Relaxed structures from a DFT study of interstitial O next to interstitial O in Y2O3 (Ia-3)

They can include metastable forms and reference structures, such as a clean host or a free molecule. Learned potentials proposed many of the starting structures, and made any amorphous part.

A periodic cell (O98Y64, charge +1, net moment 1 μB), relaxed in DD-r2SCAN (26.7% exact exchange):
162
Lattice="0 -10.5661 -10.5661 10.5661 0 10.5661 -10.5661 -10.5661 0" pbc="T T T"
O -1.613 -11.824 -9.399
O -4.146 -14.236 -9.277
O -6.56 -16.997 -8.933
Y -7.926 -18.494 -7.915
Y -4.964 -15.827 -7.9
Y -2.664 -13.196 -7.902
Y -0.342 -10.565 -7.916
O -6.583 -14.655 -6.852
O -4.031 -11.709 -6.875
O 1.269 -9.415 -6.882
O -6.436 -19.535 -6.559
O -4.142 -17.438 -6.549
O -1.163 -12.166 -6.548
O -8.966 -17.122 -6.435
O -3.716 -14.559 -6.412
O -1.602 -9.298 -6.438
Y -5.31 -13.176 -5.601
Y 0.001 -7.932 -5.619
Y -2.656 -16.175 -5.287
Y -7.944 -15.503 -5.277
Y -2.64 -10.908 -5.277
Y 2.643 -10.23 -5.285
Y -5.282 -18.501 -4.948
Y 0.008 -13.205 -4.944
O -3.665 -19.875 -4.131
O -1.168 -17.453 -4.053
O -6.881 -17.113 -4.135
O -1.587 -14.589 -4.133
O 1.602 -11.829 -4.128
O -3.685 -9.304 -4.119
O -6.476 -14.258 -3.97
O -4.121 -12.178 -4.009
O 1.161 -8.969 -4.018
O -1.164 -6.906 -4.005
O -4.006 -17.025 -3.683
O 1.281 -14.693 -3.69
O -9.372 -14.619 -3.697
O -1.264 -11.725 -3.682
O 4.022 -9.412 -3.69
Y -2.63 -18.497 -2.666
Y -0.31 -15.873 -2.667
Y 2.641 -7.932 -2.652
Y -5.591 -15.889 -2.643
Y -2.619 -13.219 -2.647
Y 2.642 -13.195 -2.645
Y -4.952 -10.592 -2.648
Y 0.341 -10.565 -2.645
Y 5.628 -10.562 -2.641
Y -2.658 -7.939 -2.629
Y -0.384 -5.307 -2.609
Y -7.904 -13.402 -2.464
O -1.292 -20.012 -1.561
O 1.309 -17.009 -1.565
O -3.993 -14.707 -1.612
O -6.568 -11.786 -1.604
O 4.016 -11.708 -1.593
O -1.278 -9.411 -1.607
O 1.269 -6.42 -1.628
O -1.131 -14.273 -1.282
O 1.156 -12.16 -1.269
O -4.158 -8.976 -1.265
O 6.449 -8.959 -1.276
O 4.128 -6.903 -1.283
O -1.573 -17.141 -1.175
O 3.677 -14.556 -1.151
O -9.412 -12.232 -1.25
O -3.677 -11.842 -1.162
O 1.594 -9.289 -1.158
O -1.167 -3.676 -1.248
O -6.821 -14.644 -1.095
O 6.88 -11.827 -1.143
O -1.62 -6.549 -1.142
Y -0.012 -7.929 -0.351
Y 0.014 -18.483 -0.337
Y -5.239 -13.215 -0.336
Y 5.263 -13.191 -0.32
Y 2.656 -16.152 0.033
Y -2.618 -15.525 -0.017
Y -7.905 -10.927 0.007
Y 2.632 -10.898 0.001
Y -2.65 -10.222 -0.011
Y 7.893 -10.219 0.037
Y 2.642 -5.657 0.004
Y -2.66 -4.931 0.026
Y 0.002 -13.209 0.334
Y 5.294 -7.919 0.329
Y -5.273 -7.914 0.37
Y -0.025 -2.654 0.387
O -1.606 -11.831 1.132
O -6.902 -9.294 1.132
O 3.692 -9.285 1.134
O 6.904 -6.556 1.15
O 1.608 -4.011 1.135
O 1.607 -14.566 1.175
O 1.143 -6.863 1.233
O -3.704 -6.531 1.168
O 1.165 -17.46 1.262
O -4.118 -14.265 1.253
O -6.425 -12.166 1.258
O 4.106 -12.16 1.288
O -1.173 -8.955 1.25
O 9.416 -8.959 1.27
O -1.267 -14.696 1.59
O 1.253 -11.719 1.601
O -4.027 -9.408 1.595
O 6.548 -9.399 1.609
O 4.035 -6.42 1.57
O -1.287 -4.104 1.612
O 1.273 -1.153 1.593
Y 0.337 -15.876 2.616
Y -2.667 -13.2 2.596
Y -5.627 -10.566 2.643
Y -0.358 -10.556 2.62
Y 4.94 -10.55 2.628
Y -2.674 -7.917 2.62
Y 2.638 -7.87 2.584
Y 7.932 -7.926 2.641
Y 5.639 -5.285 2.632
Y 0.348 -5.247 2.621
Y 2.658 -2.645 2.643
Y 2.609 -13.172 2.668
O 1.258 -9.327 3.564
O -1.304 -6.398 3.633
O -4.017 -11.714 3.68
O 9.299 -6.439 3.688
O 4.035 -4.128 3.68
O 1.11 -14.298 4.001
O -1.201 -12.192 3.981
O 4.149 -8.884 3.975
O 6.434 -6.892 4.011
O 1.605 -6.48 4.039
O 1.168 -3.654 4.004
O 3.683 -11.753 4.14
O -1.648 -9.306 4.069
O 6.915 -4.018 4.118
O 3.69 -1.271 4.121
Y -0.07 -7.855 4.806
Y 5.297 -2.642 4.937
Y 2.695 -10.006 5.163
Y -2.629 -10.909 5.269
Y 7.886 -5.686 5.279
Y 2.647 -4.949 5.28
Y -0.264 -13.458 5.504
O 1.416 -11.898 5.539
Y 5.298 -7.901 5.65
O 0.667 -9.416 6.344
O 1.537 -8.268 6.257
O 3.714 -6.522 6.481
O 8.833 -4.11 6.502
O 4.139 -3.656 6.549
O 2.082 -11.692 6.635
O 6.468 -1.596 6.552
O -1.189 -11.845 6.858
O 4.036 -9.383 6.898
O 6.543 -6.449 6.902
Y 4.954 -5.238 7.928
Y 7.887 -2.657 7.962
Y 0.196 -10.671 8.115
Y 2.787 -7.887 8.06
O 6.543 -4.11 8.998
O 1.578 -9.338 9.339
O 4.188 -6.817 9.349

A periodic cell (O98Y64), relaxed in DD-r2SCAN (26.7% exact exchange):
162
Lattice="0 -10.5661 -10.5661 10.5661 0 10.5661 -10.5661 -10.5661 0" pbc="T T T"
O -1.612 -11.828 -9.401
O -4.144 -14.236 -9.284
O -6.56 -17.004 -8.938
Y -7.928 -18.499 -7.921
Y -4.961 -15.83 -7.909
Y -2.662 -13.195 -7.912
Y -0.343 -10.569 -7.921
O -6.573 -14.662 -6.874
O -4.032 -11.705 -6.88
O 1.268 -9.417 -6.881
O -6.437 -19.536 -6.554
O -4.146 -17.438 -6.551
O -1.165 -12.169 -6.55
O -8.963 -17.127 -6.438
O -3.711 -14.56 -6.423
O -1.599 -9.301 -6.443
Y -5.308 -13.178 -5.616
Y 0 -7.931 -5.623
Y -2.66 -16.175 -5.285
Y -7.935 -15.513 -5.279
Y -2.641 -10.907 -5.277
Y 2.643 -10.225 -5.282
Y -5.28 -18.498 -4.942
Y 0.003 -13.205 -4.942
O -3.676 -19.876 -4.132
O -1.165 -17.438 -4.063
O -6.877 -17.121 -4.133
O -1.591 -14.586 -4.134
O 1.6 -11.828 -4.126
O -3.656 -9.295 -4.125
O -6.441 -14.264 -4.006
O -4.124 -12.174 -4.013
O 1.159 -8.966 -4.017
O -1.158 -6.898 -4.009
O -4.003 -17.025 -3.68
O -9.322 -14.72 -3.678
O 1.275 -14.689 -3.687
O -1.264 -11.724 -3.682
O 4.018 -9.411 -3.683
Y -2.604 -18.516 -2.674
Y -0.313 -15.875 -2.665
Y -5.602 -15.872 -2.645
Y -7.887 -13.287 -2.587
Y -2.625 -13.218 -2.645
Y 2.639 -13.196 -2.644
Y -4.944 -10.58 -2.642
Y 0.341 -10.564 -2.643
Y 5.626 -10.563 -2.64
Y -2.65 -7.929 -2.634
Y 2.64 -7.927 -2.647
Y -0.362 -5.299 -2.622
O -1.257 -20.021 -1.579
O 1.308 -17.009 -1.571
O -3.995 -14.708 -1.606
O 4.011 -11.708 -1.592
O -1.272 -9.41 -1.606
O 1.266 -6.44 -1.612
O -6.49 -11.755 -1.516
O -1.132 -14.273 -1.28
O 1.152 -12.162 -1.268
O -4.14 -8.97 -1.26
O 6.459 -8.958 -1.28
O 4.129 -6.893 -1.281
O -1.175 -3.68 -1.258
O -1.573 -17.143 -1.18
O 3.672 -14.558 -1.15
O -9.403 -12.269 -1.231
O -3.647 -11.847 -1.16
O 1.598 -9.295 -1.159
O -6.848 -14.602 -1.145
O 6.874 -11.831 -1.146
O -1.614 -6.55 -1.141
Y 0.021 -18.505 -0.352
Y -5.247 -13.215 -0.331
Y 5.265 -13.192 -0.324
Y -0.006 -7.925 -0.347
Y 2.649 -16.161 0.03
Y -2.617 -15.526 -0.015
Y -7.901 -10.939 0.007
Y 2.632 -10.901 0.004
Y -2.644 -10.225 -0.009
Y 7.915 -10.221 0.012
Y 2.644 -5.63 -0.012
Y -2.658 -4.933 0.014
Y 0 -13.21 0.338
Y 5.296 -7.919 0.327
Y -5.274 -7.922 0.367
Y -0.019 -2.657 0.375
O -1.606 -11.837 1.148
O -6.895 -9.303 1.143
O 3.692 -9.285 1.137
O 6.903 -6.557 1.146
O 1.607 -4.013 1.15
O 1.604 -14.57 1.173
O 1.151 -6.865 1.237
O -3.706 -6.535 1.16
O 1.162 -17.459 1.265
O -4.102 -14.266 1.267
O -6.424 -12.182 1.29
O 4.109 -12.158 1.286
O -1.172 -8.955 1.253
O 9.42 -8.964 1.266
O -1.261 -14.7 1.594
O 1.252 -11.722 1.598
O -4.026 -9.413 1.596
O 6.55 -9.404 1.601
O 4.034 -6.42 1.568
O -1.29 -4.109 1.606
O 1.27 -1.159 1.604
Y 0.343 -15.865 2.633
Y -2.645 -13.212 2.628
Y -5.625 -10.573 2.647
Y -0.362 -10.558 2.629
Y 4.932 -10.545 2.637
Y -2.676 -7.919 2.618
Y 2.643 -7.882 2.602
Y 7.933 -7.928 2.636
Y 5.639 -5.284 2.634
Y 0.348 -5.249 2.615
Y 2.65 -2.644 2.65
Y 2.612 -13.179 2.667
O 1.255 -9.353 3.571
O -1.313 -6.393 3.624
O -4.012 -11.724 3.681
O 9.305 -6.445 3.682
O 4.026 -4.134 3.683
O 1.126 -14.276 4.016
O -1.17 -12.182 4.012
O 4.128 -8.916 4.001
O 6.45 -6.884 4.003
O 1.604 -6.479 4.034
O 1.158 -3.657 4.011
O 3.659 -11.776 4.137
O -1.66 -9.301 4.066
O 6.899 -4.019 4.126
O 3.685 -1.269 4.132
Y -0.067 -7.848 4.794
Y 5.288 -2.643 4.936
Y 2.65 -10.098 5.215
Y -2.633 -10.911 5.281
Y 7.916 -5.654 5.276
Y 2.641 -4.951 5.283
Y -0.114 -13.321 5.594
Y 5.298 -7.899 5.642
O 1.466 -11.954 6.229
O 1.538 -8.285 6.249
O 0.591 -9.37 6.313
O 3.715 -6.511 6.475
O 8.916 -4.058 6.456
O 4.128 -3.656 6.551
O 6.432 -1.6 6.551
O -1.293 -11.798 6.899
O 4.106 -9.316 6.911
O 6.558 -6.427 6.895
O 2.403 -11.271 7.073
Y 4.949 -5.242 7.924
Y 7.886 -2.657 7.94
Y 0.283 -10.719 8.04
Y 2.791 -7.903 8.05
O 6.536 -4.116 8.993
O 4.187 -6.821 9.348
O 1.598 -9.331 9.363

A periodic cell (O98Y64, charge -2), relaxed in DD-r2SCAN (26.7% exact exchange):
162
Lattice="0 -10.5661 -10.5661 10.5661 0 10.5661 -10.5661 -10.5661 0" pbc="T T T"
O -1.599 -11.825 -9.41
O -4.129 -14.224 -9.298
O -6.564 -16.997 -8.958
Y -7.916 -18.495 -7.927
Y -4.988 -15.79 -7.924
Y -2.637 -13.201 -7.925
Y -0.343 -10.565 -7.924
O -3.95 -11.703 -6.896
O 1.277 -9.427 -6.898
O -6.573 -14.649 -6.847
O -1.138 -12.169 -6.553
O -6.421 -19.535 -6.546
O -4.196 -17.389 -6.511
O -8.936 -17.178 -6.43
O -3.667 -14.569 -6.447
O -1.593 -9.304 -6.442
Y -5.256 -13.2 -5.601
Y 0.004 -7.926 -5.636
Y -2.654 -16.159 -5.255
Y -7.924 -15.518 -5.281
Y -2.632 -10.902 -5.28
Y 2.644 -10.223 -5.294
Y -5.293 -18.487 -4.916
Y 0.003 -13.204 -4.944
O 1.614 -11.836 -4.15
O -3.687 -19.856 -4.128
O -6.86 -17.114 -4.122
O -1.606 -14.564 -4.122
O -3.683 -9.291 -4.139
O -1.173 -17.43 -4.008
O -6.415 -14.249 -3.987
O -4.1 -12.153 -3.993
O 1.173 -8.958 -4.04
O -1.147 -6.876 -4.044
O -4.01 -17.002 -3.659
O 1.259 -14.693 -3.687
O -9.266 -14.645 -3.682
O -1.249 -11.719 -3.692
O 4.022 -9.416 -3.687
Y 0.361 -10.557 -2.661
Y -2.641 -7.902 -2.655
Y 2.666 -7.915 -2.666
Y -0.348 -5.218 -2.701
Y -2.633 -18.497 -2.642
Y -5.611 -15.834 -2.63
Y -0.345 -15.849 -2.638
Y -7.905 -13.209 -2.593
Y -2.622 -13.177 -2.623
Y 2.638 -13.209 -2.646
Y 5.629 -10.574 -2.637
Y -4.937 -10.54 -2.635
O -1.249 -9.384 -1.673
O 1.307 -6.391 -1.666
O -1.274 -19.963 -1.58
O 1.264 -16.998 -1.6
O -3.998 -14.667 -1.611
O -6.517 -11.709 -1.557
O 4.018 -11.731 -1.619
O -1.157 -14.26 -1.276
O 1.14 -12.18 -1.322
O 6.437 -8.964 -1.274
O -4.105 -8.947 -1.256
O 4.14 -6.883 -1.276
O -1.601 -6.472 -1.256
O -1.158 -3.649 -1.266
O -1.605 -17.118 -1.155
O 3.674 -14.579 -1.158
O -9.395 -12.172 -1.193
O 6.879 -11.828 -1.151
O 1.651 -9.289 -1.228
O -6.834 -14.579 -1.115
O -3.637 -11.798 -1.134
Y 0.063 -7.851 -0.47
Y 0.005 -18.488 -0.344
Y -5.255 -13.185 -0.335
Y 5.263 -13.196 -0.325
Y 2.632 -16.174 0.015
Y -2.645 -15.511 -0.001
Y -7.918 -10.911 0.015
Y 2.636 -10.901 -0.015
Y -2.564 -10.198 0.027
Y 7.924 -10.22 0
Y 2.659 -5.609 -0.007
Y -2.645 -4.952 -0.007
Y -0.003 -13.211 0.334
Y -5.271 -7.919 0.345
Y 5.281 -7.927 0.34
Y -0.005 -2.639 0.355
O -1.566 -8.24 0.951
O -0.638 -9.339 1.104
O 3.685 -9.285 1.138
O 1.577 -14.577 1.18
O -1.628 -11.887 1.196
O -6.869 -9.298 1.156
O 1.165 -6.843 1.212
O 6.888 -6.56 1.153
O -3.733 -6.519 1.195
O 1.596 -4.013 1.154
O 1.171 -17.477 1.26
O -4.161 -14.285 1.256
O -6.443 -12.179 1.278
O 4.105 -12.141 1.284
O 9.416 -8.96 1.27
O 1.25 -11.723 1.437
O -1.29 -14.724 1.593
O -4.008 -9.433 1.637
O 6.561 -9.405 1.588
O 4.022 -6.423 1.576
O -1.278 -4.131 1.593
O 1.27 -1.154 1.625
Y 0.336 -15.873 2.63
Y -2.686 -13.226 2.632
Y -5.638 -10.581 2.642
Y 4.957 -10.566 2.645
Y 2.626 -7.909 2.619
Y 7.92 -7.928 2.645
Y 0.321 -5.297 2.62
Y 5.615 -5.302 2.643
Y 2.629 -2.651 2.642
Y 2.497 -13.061 2.811
Y -2.77 -7.907 2.774
Y -0.183 -10.788 2.867
O 1.229 -9.216 3.634
O -4.082 -11.741 3.686
O 9.29 -6.46 3.673
O -1.314 -6.428 3.708
O 3.995 -4.138 3.678
O 1.116 -14.449 4.047
O 4.097 -8.953 3.989
O 6.431 -6.906 4.006
O 1.135 -3.68 4.004
O -1.377 -12.293 4.087
O 1.236 -11.805 4.126
O -1.613 -9.331 4.097
O 1.579 -6.5 4.107
O 6.832 -4.044 4.127
O 3.657 -1.279 4.127
O 3.884 -11.796 4.169
Y -0.009 -7.909 4.921
Y 5.264 -2.656 4.938
Y 2.515 -10.333 5.181
Y -2.672 -10.942 5.28
Y 7.925 -5.615 5.277
Y 2.625 -4.94 5.277
Y 0.134 -13.08 5.54
Y 5.244 -7.951 5.615
O 3.661 -6.548 6.434
O 8.945 -4.009 6.436
O 1.115 -8.959 6.547
O 4.116 -3.69 6.55
O 6.421 -1.607 6.555
O 1.698 -11.78 6.685
O -1.255 -11.688 6.89
O 4.02 -9.402 6.901
O 6.534 -6.434 6.866
Y 2.64 -7.95 7.901
Y 4.934 -5.288 7.925
Y 7.944 -2.641 7.905
Y 0.36 -10.571 7.959
O 6.542 -4.123 8.969
O 4.126 -6.885 9.302
O 1.608 -9.293 9.429

A periodic cell (O98Y64, charge +2, net moment 2 μB), relaxed in r2SCAN:
162
Lattice="0 -10.6089 -10.6089 10.6089 0 10.6089 -10.6089 -10.6089 0" pbc="T T T"
O -1.614 -11.884 -9.443
O -4.161 -14.298 -9.316
O -6.594 -17.064 -8.983
Y -7.962 -18.569 -7.945
Y -4.987 -15.9 -7.944
Y -2.668 -13.259 -7.939
Y -0.341 -10.609 -7.945
O -6.606 -14.726 -6.888
O -4.045 -11.766 -6.91
O 1.274 -9.45 -6.909
O -6.462 -19.611 -6.588
O -4.16 -17.511 -6.583
O -1.168 -12.22 -6.577
O -9.006 -17.187 -6.463
O -1.611 -9.333 -6.46
O -3.722 -14.628 -6.443
Y -5.306 -13.258 -5.628
Y 0 -7.962 -5.639
Y -2.674 -16.241 -5.313
Y -7.973 -15.566 -5.302
Y -2.65 -10.95 -5.301
Y 2.653 -10.27 -5.305
Y -5.305 -18.575 -4.97
Y 0.007 -13.258 -4.964
O -3.677 -19.952 -4.151
O -6.906 -17.18 -4.155
O -1.597 -14.653 -4.15
O -1.139 -17.516 -4.08
O 1.607 -11.881 -4.148
O -3.705 -9.334 -4.143
O -6.486 -14.311 -4
O -4.142 -12.225 -4.028
O 1.165 -9.002 -4.032
O -1.167 -6.923 -4.019
O -4.01 -17.093 -3.695
O 1.285 -14.754 -3.698
O -9.396 -14.653 -3.717
O -1.274 -11.771 -3.7
O 4.037 -9.449 -3.703
Y -2.642 -18.581 -2.675
Y -5.614 -15.95 -2.656
Y -0.314 -15.923 -2.667
Y -2.633 -13.27 -2.658
Y 2.65 -13.248 -2.656
Y -4.963 -10.627 -2.66
Y 0.341 -10.606 -2.658
Y 5.646 -10.606 -2.652
Y 2.652 -7.962 -2.664
Y -2.664 -7.962 -2.643
Y -0.374 -5.316 -2.62
Y -7.912 -13.412 -2.516
O 1.313 -17.111 -1.604
O -4.011 -14.765 -1.617
O -6.588 -11.805 -1.615
O 4.029 -11.761 -1.601
O -1.285 -9.445 -1.617
O 1.277 -6.44 -1.631
O -1.316 -20.108 -1.538
O -1.137 -14.327 -1.287
O 1.157 -12.21 -1.277
O -4.177 -9.007 -1.277
O 6.473 -8.995 -1.286
O 4.149 -6.919 -1.289
O -1.177 -3.68 -1.252
O -1.577 -17.215 -1.183
O 3.685 -14.63 -1.157
O -9.419 -12.345 -1.196
O -3.691 -11.885 -1.172
O 1.602 -9.324 -1.163
O -6.863 -14.679 -1.121
O 6.9 -11.888 -1.145
O -1.62 -6.57 -1.15
Y -0.008 -7.959 -0.355
Y 0.004 -18.571 -0.337
Y -5.26 -13.266 -0.339
Y 5.28 -13.258 -0.325
Y 2.655 -16.229 0.029
Y -2.632 -15.589 -0.017
Y -7.93 -10.984 0.03
Y 2.642 -10.944 -0.008
Y -2.655 -10.262 -0.015
Y 7.909 -10.275 0.049
Y 2.654 -5.67 -0.002
Y -2.67 -4.958 0.025
Y -0.002 -13.258 0.334
Y 5.315 -7.945 0.324
Y -5.298 -7.958 0.371
Y -0.018 -2.694 0.417
O -1.608 -11.875 1.14
O -6.933 -9.333 1.139
O 3.707 -9.326 1.135
O 6.929 -6.584 1.149
O 1.61 -14.628 1.169
O -3.725 -6.566 1.16
O 1.624 -4.043 1.164
O 1.159 -17.53 1.26
O -4.137 -14.319 1.256
O -6.446 -12.221 1.271
O 4.127 -12.218 1.29
O -1.166 -8.991 1.259
O 9.451 -9.003 1.28
O 1.157 -6.906 1.253
O -1.276 -14.754 1.596
O 1.268 -11.76 1.615
O -4.042 -9.454 1.596
O 6.574 -9.437 1.614
O 4.044 -6.451 1.584
O -1.29 -4.146 1.629
O 1.282 -1.166 1.621
Y 0.33 -15.941 2.625
Y -2.679 -13.253 2.607
Y -0.356 -10.604 2.633
Y 4.986 -10.608 2.604
Y -2.697 -7.955 2.615
Y 2.661 -7.915 2.59
Y 0.363 -5.272 2.634
Y 5.66 -5.303 2.641
Y 2.62 -13.25 2.658
Y -5.649 -10.611 2.66
Y 7.967 -7.954 2.652
Y 2.674 -2.658 2.666
O -1.315 -6.421 3.637
O -4.03 -11.757 3.699
O 1.276 -9.381 3.666
O 9.333 -6.462 3.7
O 4.049 -4.153 3.703
O 1.119 -14.345 4.011
O -1.204 -12.23 3.999
O 4.198 -8.951 3.969
O 6.457 -6.914 4.021
O 1.172 -3.684 4.028
O -1.657 -9.334 4.07
O 1.618 -6.541 4.091
O 6.942 -4.03 4.133
O 3.708 -1.28 4.147
O 3.704 -11.839 4.16
Y -0.093 -7.86 4.769
Y 5.319 -2.656 4.959
Y 2.802 -10.131 5.139
Y -2.647 -10.948 5.288
Y 7.922 -5.7 5.296
Y 2.656 -4.965 5.309
Y -0.247 -13.492 5.529
O 1.297 -11.799 5.634
Y 5.329 -7.926 5.661
O 0.128 -9.32 6.54
O 1.307 -8.66 6.461
O 3.677 -6.59 6.51
O 8.88 -4.116 6.519
O 4.157 -3.691 6.579
O 6.487 -1.602 6.579
O 1.964 -11.544 6.795
O -1.226 -11.894 6.908
O 4.04 -9.411 6.891
O 6.557 -6.47 6.921
Y 4.959 -5.273 7.959
Y 7.894 -2.692 7.99
Y 2.805 -7.944 8.11
Y 0.15 -10.828 8.272
O 6.558 -4.149 9.03
O 1.564 -9.41 9.378
O 4.187 -6.875 9.381

A periodic cell (O98Y64, charge +1, net moment 1 μB), relaxed in r2SCAN:
162
Lattice="0 -10.6089 -10.6089 10.6089 0 10.6089 -10.6089 -10.6089 0" pbc="T T T"
O -1.621 -11.874 -9.438
O -4.166 -14.294 -9.314
O -6.589 -17.065 -8.969
Y -7.959 -18.571 -7.947
Y -4.986 -15.893 -7.933
Y -2.677 -13.249 -7.936
Y -0.344 -10.609 -7.948
O -6.612 -14.718 -6.88
O -4.054 -11.755 -6.901
O 1.274 -9.457 -6.909
O -6.461 -19.615 -6.587
O -4.162 -17.509 -6.578
O -1.171 -12.217 -6.576
O -9.003 -17.197 -6.459
O -1.611 -9.336 -6.461
O -3.731 -14.617 -6.437
Y -5.328 -13.238 -5.619
Y 0 -7.966 -5.641
Y -2.667 -16.24 -5.308
Y -7.977 -15.57 -5.298
Y -2.653 -10.952 -5.296
Y 2.653 -10.273 -5.306
Y -5.304 -18.577 -4.969
Y 0.007 -13.258 -4.965
O -3.681 -19.955 -4.151
O -6.909 -17.187 -4.155
O -1.595 -14.645 -4.152
O -1.172 -17.521 -4.07
O 1.608 -11.879 -4.146
O -3.7 -9.34 -4.137
O -6.495 -14.32 -3.987
O -4.139 -12.23 -4.022
O 1.163 -9.006 -4.032
O -1.168 -6.934 -4.02
O -4.02 -17.094 -3.697
O 1.287 -14.754 -3.705
O -9.403 -14.688 -3.712
O -1.272 -11.77 -3.697
O 4.036 -9.453 -3.704
Y -2.637 -18.575 -2.681
Y -5.614 -15.955 -2.653
Y -0.31 -15.938 -2.678
Y -2.629 -13.273 -2.656
Y 2.652 -13.248 -2.656
Y -4.972 -10.635 -2.657
Y 0.341 -10.608 -2.655
Y 5.65 -10.605 -2.652
Y 2.651 -7.966 -2.663
Y -2.669 -7.97 -2.641
Y -0.382 -5.328 -2.622
Y -7.934 -13.449 -2.485
O -1.294 -20.098 -1.569
O 1.316 -17.076 -1.569
O -4.008 -14.77 -1.618
O -6.594 -11.83 -1.608
O 4.029 -11.753 -1.598
O -1.286 -9.451 -1.613
O 1.275 -6.447 -1.636
O -1.133 -14.333 -1.289
O -9.45 -12.283 -1.251
O 1.157 -12.21 -1.275
O -4.176 -9.012 -1.271
O 6.475 -8.996 -1.284
O 4.147 -6.932 -1.291
O -1.169 -3.69 -1.256
O -1.579 -17.215 -1.179
O 3.692 -14.613 -1.153
O -3.691 -11.893 -1.163
O 1.6 -9.326 -1.16
O -6.849 -14.699 -1.101
O 6.907 -11.877 -1.146
O -1.626 -6.576 -1.145
Y -0.013 -7.961 -0.351
Y 0.014 -18.561 -0.339
Y -5.261 -13.27 -0.336
Y 5.284 -13.244 -0.32
Y 2.666 -16.217 0.034
Y -2.629 -15.592 -0.018
Y -7.937 -10.972 0.009
Y 2.641 -10.943 0.002
Y -2.66 -10.264 -0.011
Y 7.927 -10.262 0.034
Y 2.651 -5.678 0.002
Y -2.671 -4.951 0.025
Y 0.001 -13.263 0.335
Y 5.315 -7.951 0.328
Y -5.294 -7.947 0.371
Y -0.025 -2.664 0.387
O -1.613 -11.883 1.135
O -6.929 -9.331 1.136
O 3.707 -9.321 1.137
O 1.614 -4.025 1.139
O 1.614 -14.623 1.179
O 1.145 -6.891 1.239
O -3.719 -6.559 1.17
O 6.931 -6.587 1.152
O 1.167 -17.533 1.269
O -4.136 -14.324 1.26
O -6.448 -12.216 1.267
O 4.122 -12.211 1.299
O -1.176 -8.991 1.257
O 9.455 -8.996 1.277
O -1.275 -14.76 1.595
O 1.26 -11.766 1.61
O -4.041 -9.448 1.603
O 6.575 -9.442 1.615
O 4.049 -6.444 1.575
O -1.297 -4.121 1.618
O 1.279 -1.156 1.602
Y 0.333 -15.945 2.625
Y -2.677 -13.257 2.607
Y -0.359 -10.598 2.633
Y 4.958 -10.588 2.638
Y -2.686 -7.95 2.63
Y 2.648 -7.902 2.597
Y 0.349 -5.267 2.63
Y 5.659 -5.307 2.643
Y 2.614 -13.228 2.682
Y -5.649 -10.61 2.654
Y 7.962 -7.959 2.653
Y 2.668 -2.656 2.655
O 1.261 -9.364 3.577
O -1.314 -6.419 3.645
O -4.031 -11.76 3.695
O 9.333 -6.467 3.702
O 4.048 -4.147 3.696
O 1.11 -14.366 4.011
O -1.202 -12.242 3.994
O 4.164 -8.927 3.994
O 6.457 -6.92 4.025
O 1.169 -3.666 4.019
O -1.657 -9.342 4.088
O 1.613 -6.502 4.051
O 6.94 -4.034 4.136
O 3.705 -1.278 4.141
O 3.699 -11.807 4.165
Y -0.071 -7.88 4.821
Y 5.318 -2.653 4.957
Y 2.692 -10.051 5.201
Y -2.64 -10.954 5.289
Y 7.919 -5.705 5.299
Y 2.657 -4.97 5.302
Y -0.245 -13.498 5.531
O 1.453 -11.961 5.518
Y 5.317 -7.935 5.672
O 1.564 -8.258 6.268
O 0.67 -9.427 6.379
O 3.729 -6.549 6.506
O 8.876 -4.119 6.522
O 4.156 -3.669 6.578
O 6.493 -1.603 6.581
O 2.07 -11.721 6.695
O -1.195 -11.885 6.883
O 4.054 -9.42 6.934
O 6.572 -6.472 6.93
Y 4.974 -5.258 7.959
Y 7.922 -2.667 7.993
Y 0.211 -10.717 8.14
Y 2.8 -7.922 8.099
O 6.572 -4.127 9.032
O 1.588 -9.374 9.383
O 4.209 -6.842 9.386
